Relaxed structures: Amm2 BaTiO3(100) on Fm-3m RbF(100)

1 cell of BaTiO3(100) on 1 of RbF(100), with [01-1] along [011]; the film is strained by −1.4% and −1.7% in the plane and +2.1% along its normal. The learned potential PET-MAD placed the film on the substrate, for up to three pairs of terminations. DFT then relaxed up to 6 Å on each side of the interface, with the rest of the substrate held and the rest of the film rigid, and the same atoms of each slab alone.

The interface (5 Ba, 7 F, 15 O, 7 Rb and 5 Ti atoms), relaxed in r2SCAN+rVV10:
39
Lattice="3.9514 0 0 0 3.9514 0 0 0 50.4" pbc="T T F"
Rb 0 0.001 6.692
F 1.975 1.975 6.745
F 0.001 0.005 9.466
Rb 1.985 1.984 9.497
Rb 0 0 12.292
F 1.976 1.976 12.292
F 0 0 15.086
Rb 1.976 1.976 15.086
Rb 0 0 17.88
F 1.976 1.976 17.88
Rb 1.966 1.959 20.708
F 3.941 3.935 20.661
Rb 0.004 3.931 23.498
F 1.998 1.935 23.589
O 0.057 1.927 25.609
O 2.007 3.876 25.609
Ti 1.913 2.026 25.654
O 1.987 1.943 27.61
Ba 3.942 3.951 27.573
O 0.011 1.941 29.613
Ti 1.967 2.007 29.609
O 1.984 3.898 29.613
Ba 0.012 0.001 31.578
O 1.968 1.941 31.665
Ti 2.018 2.027 33.546
O 3.924 1.907 33.658
O 1.939 3.878 33.659
Ba 0.012 0.001 35.636
O 1.968 1.941 35.722
Ti 2.018 2.027 37.603
O 3.924 1.907 37.715
O 1.939 3.878 37.716
O 1.961 1.932 39.705
Ba 0.002 3.932 39.673
O 3.933 1.935 41.73
Ti 1.982 1.958 41.713
O 1.962 3.907 41.728
Ba 0.001 3.922 43.617
O 1.957 1.934 43.658

The strained slab of Amm2 BaTiO3(100) alone (5 Ba, 15 O and 5 Ti atoms), relaxed in r2SCAN+rVV10:
25
Lattice="3.9514 0 0 0 3.9514 0 0 0 32" pbc="T T F"
O 0.092 1.9 6.976
O 2.036 3.844 6.976
Ti 1.915 2.022 7.09
Ba 3.946 3.943 8.902
O 1.997 1.938 8.982
O 0.041 1.934 10.991
Ti 1.939 2.007 10.998
O 2.003 3.891 10.992
O 1.971 1.938 13.041
Ba 0.015 3.95 12.954
Ti 2.021 2.024 14.922
O 3.927 1.904 15.034
O 1.942 3.875 15.035
Ba 0.015 3.95 17.012
O 1.971 1.938 17.098
Ti 2.021 2.024 18.98
O 3.927 1.904 19.091
O 1.942 3.875 19.092
Ba 0.005 3.929 21.049
O 1.964 1.93 21.081
O 3.936 1.932 23.107
Ti 1.985 1.955 23.089
O 1.965 3.904 23.104
O 1.96 1.931 25.034
Ba 0.004 3.919 24.993

The interface (5 Ba, 7 F, 15 O, 7 Rb and 5 Ti atoms), relaxed in r2SCAN+rVV10:
39
Lattice="3.9514 0 0 0 3.9514 0 0 0 51.2" pbc="T T F"
Rb 0 0.001 6.676
F 1.975 1.975 6.729
F 0.001 0.005 9.45
Rb 1.985 1.984 9.48
Rb 0 0 12.276
F 1.976 1.976 12.276
F 0 0 15.07
Rb 1.976 1.976 15.07
Rb 0 0 17.864
F 1.976 1.976 17.864
Rb 1.959 1.956 20.681
F 3.935 3.933 20.666
F 1.943 1.94 23.54
Rb 3.919 3.915 23.483
O 3.914 3.911 26.304
Ba 1.939 1.934 26.357
Ti 3.916 3.91 28.219
O 3.915 1.934 28.265
O 1.938 3.909 28.264
Ba 1.946 1.946 30.312
O 3.91 3.901 30.326
Ti 0.001 0.024 32.245
O 3.874 1.875 32.357
O 1.908 3.856 32.356
Ba 1.947 1.95 34.334
O 3.904 3.89 34.42
Ti 0.001 0.024 36.302
O 3.874 1.875 36.414
O 1.908 3.856 36.414
Ba 1.947 1.95 38.391
O 3.904 3.89 38.477
Ti 0.011 0.016 40.385
O 3.884 1.88 40.444
O 1.897 3.871 40.446
Ba 1.948 1.94 42.51
O 3.891 3.881 42.465
Ti 0.019 0.01 44.336
O 3.847 1.835 44.473
O 1.846 3.837 44.474

The strained slab of Amm2 BaTiO3(100) alone (5 Ba, 15 O and 5 Ti atoms), relaxed in r2SCAN+rVV10:
25
Lattice="3.9514 0 0 0 3.9514 0 0 0 32" pbc="T T F"
Ba 1.932 1.925 6.941
O 3.91 3.896 6.922
Ti 3.913 3.903 8.803
O 3.91 1.921 8.855
O 1.933 3.898 8.854
Ba 1.942 1.936 10.912
O 3.905 3.889 10.927
Ti 3.949 0.014 12.84
O 3.871 1.865 12.953
O 1.904 3.845 12.953
Ba 1.944 1.94 14.93
O 3.9 3.879 15.016
Ti 3.949 0.014 16.898
O 3.871 1.865 17.01
O 1.904 3.845 17.01
Ba 1.944 1.94 18.987
O 3.9 3.879 19.073
Ti 0.007 0.005 20.981
O 3.88 1.87 21.04
O 1.893 3.86 21.042
Ba 1.945 1.929 23.106
O 3.888 3.871 23.061
Ti 0.015 0 24.932
O 3.844 1.824 25.069
O 1.843 3.826 25.07
